Relaxed structures from a DFT study of gaseous CdF2; name: cadmium difluoride

They can include metastable forms and fragments. An ion may have rearranged or come apart. Learned potentials proposed many of the starting structures.

The neutral form of CdF2 (1 Cd and 2 F atoms, singlet), relaxed in ωB97X-D3(BJ):
3
pbc="F F F"
Cd 0 0 0.001
F -1.598 0.362 1.016
F 1.598 -0.362 -1.016

The cation of CdF2 (1 Cd and 2 F atoms, charge +1, doublet), relaxed in ωB97X-D3(BJ):
3
pbc="F F F"
Cd -0.117 0.022 0.075
F -1.7 0.352 1.074
F 1.817 -0.375 -1.149

The anion of CdF2 (1 Cd and 2 F atoms, charge -1, doublet), relaxed in ωB97X-D3(BJ):
3
pbc="F F F"
Cd 0.008 0.686 -0.226
F -1.509 -0.014 1.058
F 1.5 -0.672 -0.832
